Relaxed surfaces of Mn3Co4Ga (I4/mmm)

Miller indices refer to the conventional cell with roughly a = 4.0 Å, c = 11.5 Å. A slab's termination, or an adsorbate's site, needn't be the most stable one. Unless it was free, the lattice is the bulk crystal's, which may come from another functional.

A (001) slab (8 Co, 2 Ga and 6 Mn atoms, net moment 29.8 μB), relaxed in r2SCAN with the first 8 atoms held:
16
Lattice="4.003 0 0 0 4.003 0 0 0 24.2271" pbc="T T F"
Co 2.002 0 9.911
Co 0 2.002 9.911
Ga 0 0 11.379
Mn 2.002 2.002 11.379
Co 2.002 0 12.848
Co 0 2.002 12.848
Mn 0 0 14.218
Mn 2.002 2.002 14.249
Co 2.002 0 6.915
Co 0 2.002 6.915
Mn 0 0 8.492
Mn 2.002 2.002 8.486
Co 2.002 0 15.689
Co 0 2.002 15.689
Ga 2.002 2.002 17.038
Mn 0 0 17.123

A (114) slab (24 Co, 6 Ga and 18 Mn atoms, net moment 86.8 μB), relaxed in r2SCAN:
48
Lattice="5.6611 0 0 2.8306 8.0391 0 0 0 24.3871" pbc="T T F"
Co 1.467 0.076 7.09
Co 4.195 0.076 7.09
Co 1.449 4.061 7.118
Co 4.212 4.061 7.118
Ga 2.831 2.072 7.204
Mn 5.661 2.063 7.226
Mn 2.831 6.136 7.199
Mn 5.661 6.059 7.178
Mn 2.831 4.084 9.148
Mn 5.661 4.103 9.146
Mn 2.831 0.061 9.168
Ga 5.661 0.065 9.171
Co 1.419 2.097 9.209
Co 4.242 2.097 9.209
Co 4.243 6.081 9.155
Co 7.079 6.081 9.155
Co 1.415 0.111 11.21
Co 4.246 0.111 11.21
Mn 2.831 2.108 11.207
Mn 5.661 2.088 11.191
Co 4.246 4.072 11.158
Co 7.076 4.072 11.158
Mn 2.831 6.108 11.196
Ga 5.661 6.109 11.194
Mn 2.831 0.084 13.18
Mn 5.661 0.103 13.196
Co 1.415 2.08 13.177
Co 4.246 2.08 13.177
Ga 2.831 4.122 13.193
Mn 5.661 4.123 13.192
Co 4.245 6.158 13.229
Co 7.077 6.158 13.229
Co 1.419 0.095 15.178
Co 4.242 0.095 15.178
Mn 2.831 2.13 15.219
Ga 5.661 2.126 15.216
Co 4.249 4.149 15.232
Co 7.074 4.149 15.232
Mn 2.831 6.128 15.241
Mn 5.661 6.146 15.239
Ga 2.831 0.119 17.183
Mn 5.661 0.128 17.161
Mn 5.661 4.095 17.189
Mn 2.831 4.172 17.209
Co 1.467 2.116 17.297
Co 4.195 2.116 17.297
Co 4.28 6.169 17.269
Co 7.043 6.169 17.269

A (100) slab (24 Co, 6 Ga and 18 Mn atoms, net moment 87 μB), relaxed in r2SCAN:
48
Lattice="4.003 0 0 0 11.4156 0 0 0 24.2876" pbc="T T F"
Co 2.002 1.465 7.031
Co 2.002 9.951 7.031
Co 2.002 4.338 7.098
Co 2.002 7.077 7.098
Mn 0 0 7.197
Mn 0 2.922 7.151
Ga 0 5.708 7.169
Mn 0 8.494 7.151
Ga 2.002 0 9.137
Co 0 1.46 9.125
Mn 2.002 2.845 9.097
Co 0 4.264 9.146
Co 0 7.151 9.146
Mn 2.002 8.57 9.097
Co 0 9.956 9.125
Mn 2.002 5.708 9.152
Mn 0 0 11.14
Co 2.002 1.467 11.131
Mn 0 2.868 11.145
Co 2.002 4.243 11.144
Co 2.002 7.173 11.144
Mn 0 8.548 11.145
Co 2.002 9.948 11.131
Ga 0 5.708 11.163
Ga 2.002 0 13.125
Co 0 1.465 13.143
Mn 2.002 2.84 13.143
Mn 2.002 5.708 13.147
Mn 2.002 8.576 13.143
Co 0 9.951 13.143
Co 0 4.241 13.156
Co 0 7.175 13.156
Mn 0 0 15.135
Co 2.002 1.443 15.141
Co 2.002 9.972 15.141
Mn 0 2.862 15.19
Co 2.002 4.248 15.162
Ga 0 5.708 15.15
Co 2.002 7.167 15.162
Mn 0 8.553 15.19
Ga 2.002 0 17.118
Mn 2.002 2.786 17.136
Mn 2.002 5.708 17.091
Mn 2.002 8.63 17.136
Co 0 1.369 17.19
Co 0 10.046 17.19
Co 0 4.243 17.257
Co 0 7.173 17.257

A (110) slab (16 Co, 4 Ga and 12 Mn atoms, net moment 59.5 μB), relaxed in r2SCAN with the first 16 atoms held:
32
Lattice="5.6611 0 0 -2.8306 5.7078 0 0 0 24.187" pbc="T T F"
Co 1.415 1.469 9.971
Co 4.246 1.469 9.971
Co -1.415 4.239 9.971
Co 1.415 4.239 9.971
Ga 0 0 11.386
Mn 2.831 0 11.386
Mn 0 2.838 11.386
Mn 2.831 2.869 11.386
Co 1.415 1.469 12.801
Co 4.246 1.469 12.801
Co -1.415 4.239 12.801
Co 1.415 4.239 12.801
Mn 0 0 14.216
Ga 2.831 0 14.216
Mn 2.831 2.838 14.216
Mn 0 2.869 14.216
Co 1.277 1.601 7.048
Co 4.384 1.601 7.048
Co -1.554 4.106 7.048
Co 1.554 4.106 7.048
Mn 0 0 8.539
Ga 2.831 0 8.518
Mn 2.831 2.802 8.572
Mn 0 2.906 8.572
Co 1.419 1.451 15.67
Co 4.242 1.451 15.67
Co -1.412 4.256 15.67
Co 1.412 4.256 15.67
Ga 0 0 16.973
Mn 2.831 0 17.078
Mn 0 2.801 17.1
Mn 2.831 2.907 17.1

A (112) slab (40 Co, 10 Ga and 30 Mn atoms, net moment 146.3 μB), relaxed in r2SCAN:
80
Lattice="5.6611 0 0 0 12.7422 0 0 0 26.9731" pbc="T T F"
Mn 0 7.777 7.138
Mn 2.831 7.86 7.155
Co 1.443 5.81 7.684
Co 4.218 5.81 7.684
Co 1.353 12.438 7.832
Co 4.308 12.438 7.832
Mn 0 3.877 8.389
Ga 2.831 3.891 8.382
Mn 0 10.327 8.396
Ga 2.831 10.324 8.376
Co 1.518 1.85 8.91
Co 4.143 1.85 8.91
Co 1.422 8.381 9.009
Co 4.239 8.381 9.009
Mn 0 6.45 9.611
Mn 2.831 6.435 9.62
Mn 0 0.089 9.747
Mn 2.831 12.734 9.732
Co 1.419 4.54 10.284
Co 4.242 4.54 10.284
Co 1.411 10.909 10.344
Co 4.25 10.909 10.344
Ga 0 2.594 10.917
Mn 2.831 2.597 10.932
Ga 0 8.968 10.966
Mn 2.831 8.984 10.967
Co 1.417 0.67 11.596
Co 4.244 0.67 11.596
Co 1.413 7.036 11.551
Co 4.248 7.036 11.551
Mn 0 5.153 12.181
Mn 2.831 5.178 12.194
Mn 0 11.517 12.24
Mn 2.831 11.537 12.252
Co 1.411 3.28 12.838
Co 4.25 3.28 12.838
Co 1.413 9.652 12.888
Co 4.248 9.652 12.888
Mn 0 1.341 13.487
Ga 2.831 1.341 13.487
Mn 0 7.712 13.487
Ga 2.831 7.712 13.487
Co 1.413 5.772 14.085
Co 4.248 5.772 14.085
Co 1.411 12.144 14.135
Co 4.25 12.144 14.135
Mn 0 3.907 14.733
Mn 2.831 3.887 14.721
Mn 2.831 10.246 14.779
Mn 0 10.271 14.792
Co 1.417 2.011 15.377
Co 4.244 2.011 15.377
Co 1.413 8.388 15.422
Co 4.248 8.388 15.422
Mn 2.831 0.085 16.042
Mn 2.831 6.44 16.006
Ga 0 6.456 16.008
Ga 0 0.088 16.056
Co 1.411 4.515 16.629
Co 4.25 4.515 16.629
Co 1.419 10.884 16.69
Co 4.242 10.884 16.69
Mn 0 2.593 17.226
Mn 2.831 2.69 17.241
Mn 0 8.974 17.362
Mn 2.831 8.989 17.353
Co 1.422 7.043 17.964
Co 4.239 7.043 17.964
Co 1.518 0.832 18.063
Co 4.143 0.832 18.063
Mn 0 5.097 18.577
Ga 2.831 5.1 18.597
Mn 0 11.547 18.584
Ga 2.831 11.533 18.592
Co 1.353 2.986 19.141
Co 4.308 2.986 19.141
Co 1.443 9.614 19.289
Co 4.218 9.614 19.289
Mn 0 7.647 19.835
Mn 2.831 7.564 19.818

A (116) slab (28 Co, 7 Ga and 21 Mn atoms, net moment 104.7 μB), relaxed in r2SCAN with the first 20 atoms held:
56
Lattice="5.6611 0 0 0 10.2317 0 0 0 24.904" pbc="T T F"
Mn 0 9.466 10.646
Mn 2.831 9.483 10.671
Co 1.415 1.19 11.019
Co 4.246 1.19 11.019
Ga 0 3.184 11.448
Mn 2.831 3.184 11.448
Co 1.415 5.178 11.877
Co 4.246 5.178 11.877
Mn 2.831 7.117 12.225
Mn 0 7.134 12.25
Co 1.415 9.073 12.598
Co 4.246 9.073 12.598
Mn 0 0.835 13.027
Ga 2.831 0.835 13.027
Co 1.415 2.829 13.456
Co 4.246 2.829 13.456
Mn 0 4.768 13.804
Mn 2.831 4.785 13.829
Co 1.415 6.724 14.177
Co 4.246 6.724 14.177
Co 1.414 1.613 7.163
Co 4.247 1.613 7.163
Mn 0 3.806 7.447
Mn 2.831 3.831 7.457
Co 1.394 5.885 7.79
Co 4.267 5.885 7.79
Ga 0 7.863 8.29
Mn 2.831 7.871 8.309
Co 1.365 9.914 8.569
Co 4.296 9.914 8.569
Mn 0 1.621 9.133
Mn 2.831 1.58 9.115
Co 1.427 3.543 9.425
Co 4.234 3.543 9.425
Mn 0 5.515 9.832
Ga 2.831 5.524 9.85
Co 1.41 7.506 10.271
Co 4.251 7.506 10.271
Ga 0 8.713 14.62
Mn 2.831 8.714 14.633
Co 1.413 0.47 15.04
Co 4.248 0.47 15.04
Mn 0 2.431 15.424
Mn 2.831 2.418 15.436
Co 1.421 4.408 15.783
Co 4.241 4.408 15.783
Mn 0 6.363 16.147
Ga 2.831 6.366 16.148
Co 1.442 8.306 16.678
Co 4.219 8.306 16.678
Mn 0 0.072 16.955
Mn 2.831 0.122 16.989
Co 1.381 2.113 17.444
Co 4.28 2.113 17.444
Ga 0 4.099 17.701
Mn 2.831 4.11 17.752

A (001) slab (32 Co, 8 Ga and 24 Mn atoms, net moment 127 μB), relaxed in r2SCAN:
64
Lattice="5.6611 0 0 0 11.3223 0 0 0 25.6956" pbc="T T F"
Mn 2.831 2.877 7.071
Mn 0 11.276 7.071
Ga 0 2.888 7.169
Ga 2.831 11.265 7.169
Co 1.415 7.076 8.344
Co 4.246 7.076 8.344
Co 1.415 1.415 8.443
Co 4.246 1.415 8.443
Co 1.389 4.523 8.424
Co 4.272 4.523 8.424
Co 1.442 9.63 8.424
Co 4.22 9.63 8.424
Mn 0 2.871 9.919
Mn 2.831 2.877 9.918
Mn 0 11.276 9.918
Mn 2.831 11.282 9.919
Mn 0 5.72 10.04
Mn 2.831 5.712 10.016
Mn 0 8.441 10.016
Mn 2.831 8.433 10.04
Co 1.415 1.415 11.307
Co 4.246 1.415 11.307
Co 1.416 4.274 11.374
Co 4.246 4.274 11.374
Co 1.415 9.878 11.374
Co 4.246 9.878 11.374
Co 1.415 7.076 11.465
Co 4.246 7.076 11.465
Mn 0 2.832 12.798
Ga 2.831 2.834 12.786
Ga 0 11.319 12.786
Mn 2.831 11.32 12.798
Ga 0 5.658 12.91
Mn 2.831 5.659 12.897
Mn 0 8.494 12.897
Ga 2.831 8.495 12.91
Co 1.415 1.415 14.23
Co 4.246 1.415 14.23
Co 1.415 4.217 14.322
Co 4.246 4.217 14.322
Co 1.416 9.936 14.322
Co 4.246 9.936 14.322
Co 1.415 7.076 14.389
Co 4.246 7.076 14.389
Mn 0 0.059 15.655
Mn 2.831 0.051 15.68
Mn 0 2.78 15.68
Mn 2.831 2.772 15.655
Mn 0 5.614 15.778
Mn 2.831 5.621 15.777
Mn 0 8.532 15.777
Mn 2.831 8.538 15.778
Co 1.442 3.969 17.272
Co 4.22 3.969 17.272
Co 1.415 7.076 17.252
Co 4.246 7.076 17.252
Co 1.389 10.184 17.272
Co 4.272 10.184 17.272
Co 1.415 1.415 17.351
Co 4.246 1.415 17.351
Ga 2.831 5.604 18.527
Ga 0 8.549 18.527
Mn 0 5.615 18.625
Mn 2.831 8.538 18.625
